Relaxed structures from a DFT study of the bcc Mo(110) / 45.2 O atoms per nm² / fcc Cu(111) junction

They can include metastable forms and reference structures, such as a clean host or a free molecule. Learned potentials proposed many of the starting structures, and made any amorphous part.

The stack (Cu70Mo66O35), relaxed in r2SCAN under constraints:
171
Lattice="6.7783 0 0 -0.1807 11.4159 0 0 0 41" pbc="T T F"
Mo 2.149 0.519 6.5
Mo 6.446 1.557 6.5
Mo 3.964 2.595 6.5
Mo 1.483 3.632 6.5
Mo 5.78 4.67 6.5
Mo 3.299 5.708 6.5
Mo 0.818 6.746 6.5
Mo 5.115 7.784 6.5
Mo 2.633 8.821 6.5
Mo 0.152 9.859 6.5
Mo 4.449 10.897 6.5
Mo 0 0 8.729
Mo 4.297 1.038 8.729
Mo 1.816 2.076 8.729
Mo 6.113 3.113 8.729
Mo 3.632 4.151 8.729
Mo 1.15 5.189 8.729
Mo 5.447 6.227 8.729
Mo 2.966 7.265 8.729
Mo 0.485 8.302 8.729
Mo 4.782 9.34 8.729
Mo 2.301 10.378 8.729
Mo 2.143 0.515 10.947
Mo 6.456 1.558 10.948
Mo 2.632 8.816 10.95
Mo 4.45 10.899 10.946
Mo 3.962 2.593 10.952
Mo 1.485 3.635 10.952
Mo 5.781 4.669 10.954
Mo 3.305 5.708 10.958
Mo 0.817 6.745 10.951
Mo 5.11 7.784 10.959
Mo 0.148 9.853 10.954
Mo 6.74 0.001 13.201
Mo 4.265 1.041 13.164
Mo 1.776 2.076 13.205
Mo 6.092 3.104 13.197
Mo 3.596 4.158 13.205
Mo 1.135 5.174 13.186
Mo 5.394 6.211 13.224
Mo 2.94 7.255 13.217
Mo 0.447 8.318 13.192
Mo 4.749 9.316 13.181
Mo 2.249 10.358 13.189
Mo 0.676 6.69 15.319
Mo 4.307 10.828 15.315
Mo 1.984 0.49 15.396
Mo 3.854 2.531 15.421
Mo 5.653 4.511 15.409
Mo 6.298 1.503 15.478
Mo 1.37 3.62 15.468
Mo 3.177 5.719 15.514
Mo 4.932 7.856 15.477
Mo 2.465 8.712 15.485
Mo 0.002 9.851 15.502
O 2.301 2.146 16.555
O 4.096 4.206 16.595
O 5.929 6.287 16.622
O 2.793 10.48 16.634
O 4.728 0.997 16.695
O 1.558 5.432 16.744
O 0.89 8.28 16.724
O 0.552 0.173 16.814
O 6.679 3.133 16.81
O 5.208 9.627 16.753
O 3.502 7.409 16.85
Mo 0.294 6.687 18.208
Mo 3.971 10.982 18.255
O 2.764 0.536 18.829
Mo 0.394 2.841 18.833
O 2.296 3.387 18.834
Mo 0.749 0.662 18.919
O 5.784 7.656 18.904
O 3.661 9.402 19.032
O 5.683 0.076 19.065
O 3.995 5.545 19.093
O 1.828 7.27 19.1
O 5.158 2.939 19.169
Mo 3.777 7.48 19.179
O 0.058 5.229 19.253
Mo 3.751 3.861 19.774
O 0.545 3.232 20.818
O 1.017 0.453 20.918
O 2.351 5.246 21.138
Mo 2.208 7.347 21.11
O 4.254 7.469 21.131
O 3.196 2.83 21.277
Mo 0.04 5.05 21.38
O 0.286 6.835 21.357
O 1.803 9.24 21.412
O 4.983 4.725 21.456
Mo 1.428 10.788 22.218
Mo 1.816 3.516 22.377
Mo 3.831 6.056 22.522
O 2.871 11.334 23.048
O 2.406 7.112 23.204
O 0.467 4.81 23.259
O 1.324 2.239 23.536
O 3.277 4.371 23.519
O 0.219 10.545 23.546
O 5.074 6.716 23.686
Cu 4.593 3.675 25.149
Cu 6.601 5.299 25.079
Cu 1.697 7.044 25.079
Cu 6.001 7.788 25.134
Cu 3.072 11.055 25.065
Cu 0.702 0.436 25.233
Cu 2.672 2.036 25.217
Cu 0.222 2.85 25.202
Cu 1.101 9.431 25.188
Cu 5.445 10.225 25.169
Cu 5.09 1.275 25.269
Cu 2.238 4.557 25.287
Cu 3.549 8.661 25.258
Cu 4.13 6.176 25.372
Cu 2.196 0.67 27.215
Cu 4.086 2.325 27.245
Cu 6.026 3.948 27.181
Cu 1.166 5.592 27.196
Cu 0.651 8.017 27.17
Cu 5.008 8.817 27.224
Cu 2.528 9.672 27.222
Cu 4.439 11.257 27.218
Cu 6.554 1.495 27.268
Cu 1.678 3.144 27.259
Cu 3.616 4.77 27.297
Cu 5.568 6.376 27.271
Cu 3.066 7.21 27.274
Cu 0.102 10.469 27.262
Cu 0.783 0.443 29.315
Cu 5.115 1.255 29.299
Cu 2.685 2.074 29.308
Cu 0.25 2.89 29.303
Cu 4.613 3.701 29.304
Cu 2.166 4.529 29.315
Cu 6.525 5.327 29.305
Cu 4.089 6.16 29.327
Cu 1.635 6.969 29.299
Cu 6.001 7.789 29.299
Cu 3.557 8.608 29.296
Cu 1.124 9.409 29.295
Cu 5.46 10.229 29.302
Cu 3.029 11.047 29.296
Cu 6.132 0.204 31.36
Cu 3.698 1.02 31.36
Cu 1.265 1.835 31.36
Cu 5.609 2.65 31.36
Cu 3.176 3.466 31.36
Cu 0.742 4.281 31.36
Cu 5.086 5.097 31.36
Cu 2.653 5.912 31.36
Cu 0.219 6.727 31.36
Cu 4.563 7.543 31.36
Cu 2.13 8.358 31.36
Cu 6.474 9.174 31.36
Cu 4.041 9.989 31.36
Cu 1.607 10.805 31.36
Cu 2.268 0.785 33.426
Cu 6.612 1.6 33.426
Cu 4.178 2.416 33.426
Cu 1.745 3.231 33.426
Cu 6.089 4.046 33.426
Cu 3.655 4.862 33.426
Cu 1.222 5.677 33.426
Cu 5.566 6.493 33.426
Cu 3.133 7.308 33.426
Cu 0.699 8.124 33.426
Cu 5.043 8.939 33.426
Cu 2.61 9.754 33.426
Cu 0.176 10.57 33.426
Cu 4.521 11.385 33.426

The stack (Cu66Mo66O35), relaxed in r2SCAN under constraints:
167
Lattice="6.7783 0 0 -0.1807 11.4159 0 0 0 41" pbc="T T F"
Mo 2.149 0.519 6.5
Mo 6.446 1.557 6.5
Mo 3.964 2.595 6.5
Mo 1.483 3.632 6.5
Mo 5.78 4.67 6.5
Mo 3.299 5.708 6.5
Mo 0.818 6.746 6.5
Mo 5.115 7.784 6.5
Mo 2.633 8.821 6.5
Mo 0.152 9.859 6.5
Mo 4.449 10.897 6.5
Mo 0 0 8.729
Mo 4.297 1.038 8.729
Mo 1.816 2.076 8.729
Mo 6.113 3.113 8.729
Mo 3.632 4.151 8.729
Mo 1.15 5.189 8.729
Mo 5.447 6.227 8.729
Mo 2.966 7.265 8.729
Mo 0.485 8.302 8.729
Mo 4.782 9.34 8.729
Mo 2.301 10.378 8.729
Mo 2.143 0.515 10.945
Mo 6.456 1.558 10.948
Mo 4.45 10.899 10.946
Mo 3.962 2.594 10.952
Mo 1.484 3.635 10.952
Mo 5.781 4.67 10.954
Mo 3.304 5.707 10.958
Mo 0.818 6.744 10.952
Mo 5.11 7.783 10.96
Mo 2.632 8.815 10.951
Mo 0.148 9.853 10.953
Mo 6.738 0.001 13.2
Mo 4.264 1.042 13.161
Mo 1.777 2.077 13.202
Mo 6.089 3.106 13.198
Mo 3.596 4.158 13.206
Mo 1.134 5.176 13.189
Mo 5.395 6.212 13.226
Mo 2.94 7.253 13.219
Mo 0.447 8.317 13.194
Mo 4.749 9.314 13.181
Mo 2.249 10.356 13.187
Mo 0.676 6.691 15.333
Mo 4.308 10.825 15.306
Mo 1.985 0.495 15.38
Mo 3.852 2.538 15.424
Mo 5.65 4.526 15.416
Mo 6.291 1.514 15.465
Mo 1.365 3.623 15.468
Mo 3.176 5.715 15.519
Mo 4.937 7.84 15.485
Mo 2.469 8.699 15.486
Mo 0.005 9.834 15.496
O 2.294 2.146 16.554
O 4.095 4.207 16.601
O 5.939 6.288 16.648
O 2.791 10.473 16.624
O 4.722 1.001 16.677
O 0.9 8.279 16.737
O 5.207 9.62 16.747
O 0.544 0.171 16.783
O 6.673 3.147 16.811
O 1.56 5.428 16.753
O 3.508 7.397 16.86
Mo 0.327 6.686 18.235
Mo 3.96 10.952 18.245
O 2.748 0.51 18.812
Mo 0.732 0.677 18.848
Mo 0.387 2.86 18.832
O 2.313 3.386 18.848
O 5.816 7.653 18.931
O 5.67 0.081 19.023
O 3.688 9.371 19.035
O 4.02 5.515 19.125
O 1.863 7.251 19.127
O 5.164 2.947 19.224
Mo 3.813 7.443 19.198
O 0.091 5.242 19.308
Mo 3.732 3.84 19.841
O 0.934 0.443 20.82
O 0.606 3.23 20.82
O 4.276 7.343 21.148
O 2.428 5.236 21.167
Mo 2.269 7.336 21.155
O 3.198 2.814 21.332
O 1.824 9.241 21.311
Mo 0.079 5.024 21.421
O 0.375 6.823 21.447
O 5.066 4.682 21.54
Mo 1.368 10.779 22.089
Mo 1.758 3.423 22.474
Mo 3.823 5.979 22.624
O 2.972 0.008 22.889
O 0.581 4.838 23.293
O 2.644 7.389 23.293
O 0.081 10.476 23.324
O 1.125 2.101 23.411
O 3.228 4.365 23.517
O 5.156 6.538 23.709
Cu 1.471 7.118 24.846
Cu 3.395 8.741 24.811
Cu 5.366 10.42 24.813
Cu 2.982 11.242 24.816
Cu 0.715 0.933 24.915
Cu 5.041 1.448 24.942
Cu 6.399 5.346 24.908
Cu 5.792 7.925 24.894
Cu 0.975 9.595 24.928
Cu 4.3 3.776 24.971
Cu 3.554 1.26 26.847
Cu 5.523 2.887 26.845
Cu 3.912 10.181 26.812
Cu 6.045 0.406 26.882
Cu 0.65 4.479 26.913
Cu 4.951 5.288 26.888
Cu 2.533 6.091 26.891
Cu 0.103 6.886 26.871
Cu 4.399 7.722 26.913
Cu 1.985 8.537 26.879
Cu 6.32 9.332 26.9
Cu 1.489 11.042 26.861
Cu 1.158 2.071 26.969
Cu 3.033 3.674 26.988
Cu 4.575 0.155 28.919
Cu 5.447 6.695 28.946
Cu 2.485 9.95 28.928
Cu 0.052 10.76 28.944
Cu 2.159 0.974 28.965
Cu 6.474 1.795 28.958
Cu 4.071 2.599 28.961
Cu 1.613 3.433 28.985
Cu 5.965 4.239 28.963
Cu 3.539 5.071 28.971
Cu 1.096 5.881 28.969
Cu 2.996 7.512 28.955
Cu 0.567 8.319 28.961
Cu 4.908 9.145 28.951
Cu 0.717 0.743 31.01
Cu 5.062 1.558 31.01
Cu 2.628 2.374 31.01
Cu 0.195 3.189 31.01
Cu 4.539 4.004 31.01
Cu 2.105 4.82 31.01
Cu 6.45 5.635 31.01
Cu 4.016 6.451 31.01
Cu 1.583 7.266 31.01
Cu 5.927 8.082 31.01
Cu 3.493 8.897 31.01
Cu 1.06 9.712 31.01
Cu 5.404 10.528 31.01
Cu 2.971 11.343 31.01
Cu 6.065 0.508 33.075
Cu 3.631 1.323 33.075
Cu 1.197 2.139 33.075
Cu 5.542 2.954 33.075
Cu 3.108 3.77 33.075
Cu 0.675 4.585 33.075
Cu 5.019 5.401 33.075
Cu 2.585 6.216 33.075
Cu 0.152 7.031 33.075
Cu 4.496 7.847 33.075
Cu 2.063 8.662 33.075
Cu 6.407 9.478 33.075
Cu 3.973 10.293 33.075
Cu 1.54 11.108 33.075

The stack (Cu68Mo66O35, net moment 1 μB), relaxed in r2SCAN under constraints:
169
Lattice="6.7783 0 0 -0.1807 11.4159 0 0 0 41" pbc="T T F"
Mo 2.149 0.519 6.5
Mo 6.446 1.557 6.5
Mo 3.964 2.595 6.5
Mo 1.483 3.632 6.5
Mo 5.78 4.67 6.5
Mo 3.299 5.708 6.5
Mo 0.818 6.746 6.5
Mo 5.115 7.784 6.5
Mo 2.633 8.821 6.5
Mo 0.152 9.859 6.5
Mo 4.449 10.897 6.5
Mo 0 0 8.729
Mo 4.297 1.038 8.729
Mo 1.816 2.076 8.729
Mo 6.113 3.113 8.729
Mo 3.632 4.151 8.729
Mo 1.15 5.189 8.729
Mo 5.447 6.227 8.729
Mo 2.966 7.265 8.729
Mo 0.485 8.302 8.729
Mo 4.782 9.34 8.729
Mo 2.301 10.378 8.729
Mo 2.144 0.516 10.946
Mo 6.456 1.558 10.948
Mo 2.632 8.815 10.95
Mo 4.451 10.899 10.945
Mo 3.963 2.593 10.951
Mo 1.485 3.635 10.952
Mo 5.782 4.669 10.954
Mo 3.305 5.707 10.957
Mo 0.818 6.745 10.951
Mo 5.111 7.783 10.959
Mo 0.149 9.854 10.952
Mo 6.739 0.002 13.199
Mo 4.265 1.043 13.163
Mo 1.776 2.077 13.204
Mo 6.09 3.106 13.198
Mo 3.597 4.159 13.206
Mo 1.135 5.176 13.188
Mo 5.395 6.214 13.223
Mo 2.941 7.255 13.217
Mo 0.447 8.317 13.193
Mo 4.75 9.317 13.18
Mo 2.249 10.358 13.187
Mo 0.678 6.691 15.326
Mo 4.308 10.827 15.31
Mo 1.984 0.493 15.388
Mo 3.852 2.533 15.424
Mo 5.652 4.522 15.415
Mo 6.294 1.507 15.472
Mo 1.367 3.62 15.468
Mo 3.176 5.713 15.514
Mo 4.939 7.846 15.479
Mo 2.471 8.706 15.482
Mo 0.004 9.842 15.498
O 2.296 2.145 16.556
O 4.095 4.205 16.598
O 5.934 6.291 16.627
O 2.794 10.479 16.631
O 4.722 0.996 16.685
O 1.562 5.426 16.749
O 0.899 8.29 16.727
O 5.207 9.621 16.747
O 0.544 0.168 16.79
O 6.672 3.144 16.802
O 3.508 7.4 16.848
Mo 0.333 6.696 18.216
Mo 3.959 10.958 18.261
O 2.764 0.521 18.835
Mo 0.365 2.851 18.838
O 2.297 3.388 18.834
Mo 0.736 0.671 18.884
O 5.801 7.653 18.91
O 5.66 0.071 19.043
O 3.673 9.379 19.04
O 4.019 5.51 19.106
O 1.869 7.259 19.134
O 5.139 2.925 19.19
Mo 3.827 7.443 19.186
O 0.084 5.241 19.307
Mo 3.725 3.835 19.801
O 0.569 3.236 20.822
O 0.942 0.451 20.882
O 2.396 5.235 21.145
O 4.276 7.34 21.15
Mo 2.248 7.339 21.155
O 3.179 2.823 21.31
O 1.859 9.253 21.347
Mo 0.051 5.066 21.372
O 0.336 6.863 21.403
O 5.043 4.673 21.501
Mo 1.36 10.763 22.142
Mo 1.767 3.527 22.404
Mo 3.813 5.956 22.588
O 2.74 11.392 23.031
O 0.588 4.93 23.272
O 2.573 7.27 23.323
O 0.094 10.411 23.387
O 1.132 2.273 23.517
O 3.247 4.356 23.515
O 5.123 6.441 23.717
Cu 1.307 6.746 24.837
Cu 6.213 5.103 24.926
Cu 3.17 8.399 24.931
Cu 6.588 2.658 25.01
Cu 4.208 3.515 24.982
Cu 0.745 9.223 25.003
Cu 5.053 10.026 25.038
Cu 2.716 10.85 24.977
Cu 0.315 0.235 25.073
Cu 4.718 1.08 25.082
Cu 2.303 1.85 25.087
Cu 5.624 7.648 25.063
Cu 5.213 2.508 27.013
Cu 2.788 3.292 27.036
Cu 0.396 4.096 26.973
Cu 4.731 4.938 26.971
Cu 2.299 5.707 26.965
Cu 6.672 6.51 26.973
Cu 4.17 7.337 27.03
Cu 1.742 8.128 26.962
Cu 6.099 8.966 27.047
Cu 3.634 9.767 27.001
Cu 1.235 10.608 27.033
Cu 5.728 0.011 27.083
Cu 3.287 0.83 27.065
Cu 0.861 1.639 27.069
Cu 1.875 0.582 29.112
Cu 6.213 1.413 29.096
Cu 3.804 2.219 29.091
Cu 1.359 3.04 29.082
Cu 5.713 3.856 29.078
Cu 3.291 4.672 29.058
Cu 0.852 5.476 29.07
Cu 5.206 6.299 29.062
Cu 2.747 7.109 29.068
Cu 0.323 7.917 29.083
Cu 4.659 8.741 29.088
Cu 2.222 9.541 29.071
Cu 6.571 10.366 29.091
Cu 4.119 11.175 29.087
Cu 0.46 0.347 31.136
Cu 4.804 1.163 31.136
Cu 2.371 1.978 31.136
Cu 6.715 2.793 31.136
Cu 4.281 3.609 31.136
Cu 1.848 4.424 31.136
Cu 6.192 5.24 31.136
Cu 3.758 6.055 31.136
Cu 1.325 6.87 31.136
Cu 5.669 7.686 31.136
Cu 3.236 8.501 31.136
Cu 0.802 9.317 31.136
Cu 5.146 10.132 31.136
Cu 2.713 10.948 31.136
Cu 5.807 0.112 33.201
Cu 3.373 0.928 33.201
Cu 0.94 1.743 33.201
Cu 5.284 2.559 33.201
Cu 2.851 3.374 33.201
Cu 0.417 4.189 33.201
Cu 4.761 5.005 33.201
Cu 2.328 5.82 33.201
Cu 6.672 6.636 33.201
Cu 4.238 7.451 33.201
Cu 1.805 8.267 33.201
Cu 6.149 9.082 33.201
Cu 3.716 9.897 33.201
Cu 1.282 10.713 33.201

The stack (Cu69Mo66O35, net moment 1.2 μB), relaxed in r2SCAN under constraints:
170
Lattice="6.7783 0 0 -0.1807 11.4159 0 0 0 41" pbc="T T F"
Mo 2.149 0.519 6.5
Mo 6.446 1.557 6.5
Mo 3.964 2.595 6.5
Mo 1.483 3.632 6.5
Mo 5.78 4.67 6.5
Mo 3.299 5.708 6.5
Mo 0.818 6.746 6.5
Mo 5.115 7.784 6.5
Mo 2.633 8.821 6.5
Mo 0.152 9.859 6.5
Mo 4.449 10.897 6.5
Mo 0 0 8.729
Mo 4.297 1.038 8.729
Mo 1.816 2.076 8.729
Mo 6.113 3.113 8.729
Mo 3.632 4.151 8.729
Mo 1.15 5.189 8.729
Mo 5.447 6.227 8.729
Mo 2.966 7.265 8.729
Mo 0.485 8.302 8.729
Mo 4.782 9.34 8.729
Mo 2.301 10.378 8.729
Mo 2.143 0.515 10.946
Mo 6.455 1.558 10.948
Mo 2.631 8.815 10.95
Mo 4.45 10.898 10.945
Mo 3.962 2.593 10.951
Mo 1.485 3.635 10.952
Mo 5.781 4.67 10.953
Mo 3.304 5.707 10.957
Mo 0.818 6.745 10.952
Mo 5.111 7.783 10.959
Mo 0.148 9.853 10.952
Mo 6.738 0.001 13.199
Mo 4.263 1.042 13.162
Mo 1.775 2.077 13.202
Mo 6.089 3.106 13.197
Mo 3.596 4.159 13.205
Mo 1.134 5.177 13.188
Mo 5.393 6.214 13.223
Mo 2.939 7.255 13.219
Mo 0.446 8.316 13.194
Mo 4.748 9.316 13.181
Mo 2.248 10.357 13.187
Mo 0.675 6.693 15.33
Mo 4.307 10.825 15.31
Mo 1.984 0.49 15.386
Mo 3.851 2.533 15.422
Mo 5.649 4.528 15.413
Mo 6.293 1.502 15.465
Mo 1.366 3.623 15.461
Mo 3.173 5.715 15.517
Mo 4.936 7.843 15.483
Mo 2.469 8.707 15.486
Mo 0.002 9.839 15.5
O 2.292 2.146 16.552
O 4.094 4.206 16.598
O 5.931 6.292 16.631
O 2.794 10.479 16.633
O 4.724 0.996 16.683
O 0.897 8.289 16.734
O 0.544 0.162 16.787
O 6.668 3.143 16.787
O 1.56 5.428 16.751
O 5.204 9.621 16.751
O 3.503 7.403 16.853
Mo 0.33 6.702 18.222
Mo 3.967 10.96 18.259
O 2.775 0.53 18.827
Mo 0.383 2.84 18.809
O 2.31 3.387 18.834
Mo 0.749 0.662 18.877
O 5.791 7.648 18.922
O 5.669 0.068 19.042
O 4.017 5.523 19.113
O 3.667 9.39 19.058
O 5.151 2.931 19.169
O 1.859 7.263 19.162
Mo 3.818 7.46 19.211
O 0.084 5.235 19.304
Mo 3.746 3.846 19.787
O 0.564 3.206 20.79
O 0.972 0.443 20.877
O 2.403 5.226 21.175
Mo 2.228 7.335 21.187
O 4.266 7.363 21.173
O 3.199 2.805 21.296
Mo 0.042 5.036 21.355
O 0.319 6.827 21.425
O 1.812 9.241 21.398
O 5.021 4.665 21.506
Mo 1.368 10.779 22.173
Mo 1.767 3.46 22.349
Mo 3.827 5.977 22.601
O 2.784 11.359 23.032
O 0.548 4.821 23.247
O 2.547 7.245 23.352
O 0.107 10.483 23.442
O 1.175 2.181 23.459
O 3.211 4.348 23.565
O 5.113 6.465 23.769
Cu 4.314 3.556 25.047
Cu 6.267 5.211 24.955
Cu 1.363 6.924 24.985
Cu 3.234 8.49 24.973
Cu 2.785 10.942 25.009
Cu 0.396 0.339 25.122
Cu 2.366 1.93 25.145
Cu 6.69 2.757 25.078
Cu 5.658 7.719 25.089
Cu 0.797 9.331 25.064
Cu 5.126 10.115 25.073
Cu 4.805 1.156 25.152
Cu 1.929 4.491 25.176
Cu 4.782 5.039 27.036
Cu -0.062 6.627 27.044
Cu 3.713 9.878 27.049
Cu 5.812 0.102 27.145
Cu 3.366 0.92 27.13
Cu 0.934 1.737 27.14
Cu 5.29 2.593 27.097
Cu 2.87 3.383 27.134
Cu 0.432 4.207 27.073
Cu 2.362 5.85 27.112
Cu 4.236 7.453 27.096
Cu 1.813 8.269 27.058
Cu 6.163 9.063 27.095
Cu 1.307 10.72 27.091
Cu 5.267 6.404 29.131
Cu 2.298 9.658 29.144
Cu 1.947 0.689 29.182
Cu 6.285 1.513 29.171
Cu 3.869 2.32 29.166
Cu 1.423 3.144 29.164
Cu 5.776 3.96 29.15
Cu 3.357 4.776 29.156
Cu 0.908 5.587 29.163
Cu 2.817 7.223 29.153
Cu 0.391 8.025 29.155
Cu 4.731 8.85 29.155
Cu -0.132 10.467 29.159
Cu 4.196 11.28 29.157
Cu 0.527 0.453 31.213
Cu 4.871 1.268 31.213
Cu 2.437 2.084 31.213
Cu 0.004 2.899 31.213
Cu 4.348 3.715 31.213
Cu 1.915 4.53 31.213
Cu 6.259 5.346 31.213
Cu 3.825 6.161 31.213
Cu 1.392 6.976 31.213
Cu 5.736 7.792 31.213
Cu 3.302 8.607 31.213
Cu 0.869 9.423 31.213
Cu 5.213 10.238 31.213
Cu 2.78 11.053 31.213
Cu 5.874 0.218 33.278
Cu 3.44 1.034 33.278
Cu 1.007 1.849 33.278
Cu 5.351 2.665 33.278
Cu 2.917 3.48 33.278
Cu 0.484 4.295 33.278
Cu 4.828 5.111 33.278
Cu 2.394 5.926 33.278
Cu -0.039 6.742 33.278
Cu 4.305 7.557 33.278
Cu 1.872 8.372 33.278
Cu 6.216 9.188 33.278
Cu 3.782 10.003 33.278
Cu 1.349 10.819 33.278

The stack (Cu69Mo66O35, net moment 3.2 μB), relaxed in r2SCAN under constraints:
170
Lattice="6.7783 0 0 -0.1807 11.4159 0 0 0 41" pbc="T T F"
Mo 2.149 0.519 6.5
Mo 6.446 1.557 6.5
Mo 3.964 2.595 6.5
Mo 1.483 3.632 6.5
Mo 5.78 4.67 6.5
Mo 3.299 5.708 6.5
Mo 0.818 6.746 6.5
Mo 5.115 7.784 6.5
Mo 2.633 8.821 6.5
Mo 0.152 9.859 6.5
Mo 4.449 10.897 6.5
Mo 0 0 8.729
Mo 4.297 1.038 8.729
Mo 1.816 2.076 8.729
Mo 6.113 3.113 8.729
Mo 3.632 4.151 8.729
Mo 1.15 5.189 8.729
Mo 5.447 6.227 8.729
Mo 2.966 7.265 8.729
Mo 0.485 8.302 8.729
Mo 4.782 9.34 8.729
Mo 2.301 10.378 8.729
Mo 2.145 0.515 10.944
Mo 6.458 1.558 10.947
Mo 3.963 2.591 10.949
Mo 2.632 8.813 10.949
Mo 4.452 10.897 10.944
Mo 1.488 3.634 10.952
Mo 5.782 4.668 10.953
Mo 3.305 5.706 10.958
Mo 0.819 6.744 10.951
Mo 5.112 7.782 10.957
Mo 0.15 9.853 10.951
Mo 4.269 1.04 13.159
Mo 1.779 2.077 13.201
Mo 6.094 3.102 13.193
Mo 3.601 4.158 13.207
Mo 1.135 5.175 13.189
Mo 5.397 6.211 13.22
Mo 2.942 7.254 13.217
Mo 0.447 8.314 13.193
Mo 4.751 9.314 13.175
Mo 2.25 10.355 13.184
Mo 6.561 11.414 13.197
Mo 0.675 6.689 15.326
Mo 4.313 10.823 15.304
Mo 1.99 0.489 15.382
Mo 3.86 2.523 15.417
Mo 5.662 4.513 15.416
Mo 6.302 1.511 15.471
Mo 1.373 3.615 15.468
Mo 3.174 5.71 15.507
Mo 4.941 7.846 15.472
Mo 2.47 8.711 15.48
Mo 0.005 9.837 15.497
O 2.304 2.14 16.551
O 4.095 4.191 16.584
O 5.915 6.278 16.593
O 2.799 10.481 16.624
O 4.737 0.989 16.684
O 0.553 0.156 16.785
O 6.692 3.132 16.806
O 1.57 5.433 16.763
O 0.908 8.292 16.752
O 5.208 9.62 16.752
O 3.503 7.418 16.852
Mo 0.391 6.722 18.175
Mo 3.985 10.965 18.249
O 2.8 0.541 18.8
Mo 0.78 0.621 18.87
Mo 0.437 2.816 18.852
O 2.352 3.339 18.881
O 3.987 5.538 18.949
O 5.736 7.594 18.871
O 5.692 0.049 19.043
O 3.633 9.396 19.048
Mo 3.845 7.465 19.089
O 5.197 2.97 19.156
O 0.158 5.185 19.31
O 1.833 7.239 19.334
Mo 3.818 3.921 19.743
O 1.064 0.306 20.836
O 0.543 3.049 20.891
O 2.298 5.044 21.065
O 3.809 7.288 21.076
O 3.262 2.638 21.214
Mo 0.158 5.232 21.245
O 4.9 4.829 21.346
Mo 1.735 7.062 21.39
O 1.387 9.045 21.514
O 6.558 6.953 21.772
Mo 1.842 3.058 22.236
Mo 1.26 10.647 22.222
Mo 3.645 5.873 22.488
O 0.564 4.365 22.993
O 2.793 10.871 23.065
O 1.503 1.65 23.241
O 3.102 4.197 23.379
O 2.235 7.029 23.447
O -0.073 10.521 23.445
O 4.845 6.324 23.795
Cu 1.384 4.364 24.996
Cu 5.799 5.154 25.04
Cu 0.963 6.808 24.976
Cu 2.849 8.355 24.968
Cu 0.401 9.259 25.046
Cu 6.758 0.298 25.091
Cu 6.243 2.721 25.148
Cu 3.871 3.522 25.066
Cu 5.278 7.659 25.077
Cu 4.735 10.035 25.108
Cu 2.415 10.83 25.052
Cu 4.401 1.101 25.153
Cu 1.93 1.852 25.153
Cu 1.956 5.739 27.034
Cu 1.411 8.182 27.043
Cu 5.4 0.024 27.139
Cu 2.953 0.833 27.132
Cu 0.511 1.653 27.138
Cu 4.839 2.515 27.125
Cu 2.425 3.311 27.083
Cu 0.026 4.139 27.073
Cu 4.359 4.946 27.087
Cu 6.315 6.556 27.06
Cu 3.84 7.358 27.089
Cu 5.766 8.984 27.091
Cu 3.307 9.776 27.074
Cu 0.9 10.638 27.081
Cu 2.935 4.687 29.143
Cu 4.862 6.318 29.135
Cu 2.41 7.128 29.129
Cu 1.89 9.568 29.145
Cu 6.239 10.383 29.15
Cu 1.535 0.601 29.177
Cu 5.872 1.428 29.167
Cu 3.444 2.238 29.164
Cu 1.015 3.057 29.153
Cu 5.376 3.872 29.155
Cu 0.511 5.502 29.152
Cu -0.013 7.941 29.151
Cu 4.327 8.759 29.154
Cu 3.788 11.195 29.157
Cu 0.124 0.364 31.206
Cu 4.469 1.18 31.206
Cu 2.035 1.995 31.206
Cu 6.379 2.81 31.206
Cu 3.946 3.626 31.206
Cu 1.512 4.441 31.206
Cu 5.857 5.257 31.206
Cu 3.423 6.072 31.206
Cu 0.989 6.888 31.206
Cu 5.334 7.703 31.206
Cu 2.9 8.518 31.206
Cu 0.466 9.334 31.206
Cu 4.811 10.149 31.206
Cu 2.377 10.965 31.206
Cu 5.471 0.13 33.271
Cu 3.038 0.945 33.271
Cu 0.604 1.76 33.271
Cu 4.949 2.576 33.271
Cu 2.515 3.391 33.271
Cu 0.081 4.207 33.271
Cu 4.426 5.022 33.271
Cu 1.992 5.837 33.271
Cu 6.337 6.653 33.271
Cu 3.903 7.468 33.271
Cu 1.469 8.284 33.271
Cu 5.814 9.099 33.271
Cu 3.38 9.915 33.271
Cu 0.946 10.73 33.271
